Relaxed surfaces of GaLuF6 (R-3)

Miller indices refer to the conventional cell with roughly a = 5.4 Å, c = 14.0 Å. A slab's termination, or an adsorbate's site, needn't be the most stable one. Unless it was free, the lattice is the bulk crystal's, which may come from another functional.

A (01-12) slab (18 F, 3 Ga and 3 Lu atoms), relaxed in r2SCAN:
24
Lattice="5.3557 0 0 0 5.5927 0 0 0 27.0909" pbc="T T F"
F 2.026 2.723 7.688
F 4.098 4.502 9.14
F 4.483 1.488 9.186
Lu 2.777 2.807 9.486
Ga 0.046 0.023 9.812
F 1.559 1.063 9.997
F 1.143 4.152 10.005
F 4.741 0.121 11.514
F 3.162 2.901 11.717
F 1.142 1.981 13.174
F 1.698 4.607 13.155
Lu 0 0.232 13.545
Ga 2.678 3.028 13.545
F 3.658 1.449 13.936
F 4.213 4.075 13.917
F 2.194 3.155 15.374
F 0.615 0.343 15.577
F 4.213 1.905 17.086
F 3.797 4.994 17.094
Ga 5.31 0.441 17.279
Lu 2.579 3.25 17.605
F 0.873 4.568 17.905
F 1.257 1.554 17.951
F 3.33 3.334 19.403

A (11-20) slab (24 F, 4 Ga and 4 Lu atoms), relaxed in r2SCAN:
32
Lattice="5.5927 0 0 0.4639 7.7296 0 0 0 25.593" pbc="T T F"
F 0.887 7.087 7.289
F 4.168 4.406 7.698
F 0.138 1.844 8.374
Ga 0.024 0.009 8.847
Lu 5.653 3.931 8.885
F 5.943 5.947 9.568
F 3.997 0.361 9.665
F 1.982 3.528 9.906
F 1.214 0.366 10.216
F 4.581 3.433 10.609
F 3.181 5.654 10.983
Ga 2.937 3.851 11.467
Lu 3.354 7.709 11.475
F 2.833 2.042 11.997
F 1.355 4.256 12.412
F 5.163 7.392 12.534
F 3.922 4.203 13.059
F 2.138 7.338 13.181
F 0.195 1.823 13.596
Ga 0.091 0.014 14.126
Lu 5.731 3.886 14.118
F 5.904 5.941 14.61
F 4.04 0.432 14.984
F 1.815 3.498 15.377
F 1.047 0.337 15.687
F 4.624 3.504 15.928
F 3.142 5.647 16.025
Ga 3.004 3.855 16.746
Lu 3.432 7.663 16.708
F 2.89 2.02 17.219
F 4.917 7.188 17.895
F 2.606 4.507 18.304

A (10-14) slab (24 F, 4 Ga and 4 Lu atoms), relaxed in r2SCAN with the first 12 atoms held:
32
Lattice="5.3557 0 0 0 7.7435 0 0 0 26.0166" pbc="T T F"
Lu 2.678 0.503 11.613
F 3.221 2.567 11.62
Ga 2.678 4.374 11.613
F 2.134 6.182 11.605
F 1.16 3.915 12.636
F 4.381 0.043 12.814
F 3.653 4.667 13.203
F 1.518 0.795 13.38
Ga 0 0.335 14.404
F 4.812 2.143 14.396
Lu 0 4.207 14.404
F 0.543 6.271 14.412
F 0.495 0.853 7.239
F 3.854 5.028 7.603
Ga 5.346 0.711 8.89
Lu 5.271 4.618 8.898
F 4.834 2.536 8.973
F 0.553 6.647 9.043
F 3.77 0.254 9.758
F 1.775 4.109 9.991
F 1.033 1.06 10.392
F 4.243 4.89 10.685
F 3.791 7.563 15.331
F 1.645 3.65 15.624
F 0.903 0.6 16.026
F 4.264 4.455 16.258
F 3.2 2.173 17.044
F 2.125 5.806 16.973
Lu 2.762 0.092 17.118
Ga 2.688 3.999 17.126
F 4.18 7.425 18.413
F 2.183 3.857 18.777

A (0001) slab (36 F, 6 Ga and 6 Lu atoms), relaxed in r2SCAN with the first 18 atoms held:
48
Lattice="5.3557 0 0 0 9.2764 0 0 0 29.2205" pbc="T T F"
Lu 0 3.092 12.28
Lu 2.678 7.73 12.28
F 0.543 1.439 13.516
F 3.653 3.448 13.516
F 1.16 4.389 13.516
F 3.221 6.077 13.516
F 0.975 8.086 13.516
F 3.838 9.027 13.516
Ga 0 0 14.61
Ga 2.678 4.638 14.61
F 1.518 0.249 15.704
F 4.381 1.19 15.704
F 2.134 3.199 15.704
F 4.196 4.887 15.704
F 1.703 5.828 15.704
F 4.812 7.837 15.704
Lu 2.678 1.546 16.94
Lu 0 6.184 16.94
F 3.662 1.09 8.482
F 0.175 4.821 8.561
F 0.522 7.522 8.752
F 1.192 1.34 9.013
F 2.806 3.902 8.996
Ga 2.704 2.271 9.57
Lu 5.061 9.238 9.692
Ga 0.243 5.968 9.846
F 4.418 2.172 10.588
F 4.324 7.146 10.626
F 3.339 0.034 10.929
F 1.719 6.308 10.907
F 1.828 2.601 11.208
F 4.946 4.822 11.195
F 0.978 8.911 11.266
F 4.378 0.365 17.954
F 0.41 4.454 18.026
F 3.527 6.676 18.013
F 3.637 2.969 18.314
F 2.017 9.242 18.291
F 1.032 2.13 18.594
F 0.938 7.104 18.633
Ga 5.113 3.308 19.375
Lu 0.295 0.038 19.528
Ga 2.652 7.005 19.651
F 2.55 5.374 20.225
F 4.163 7.937 20.207
F 4.834 1.754 20.469
F 5.181 4.455 20.659
F 1.694 8.187 20.739
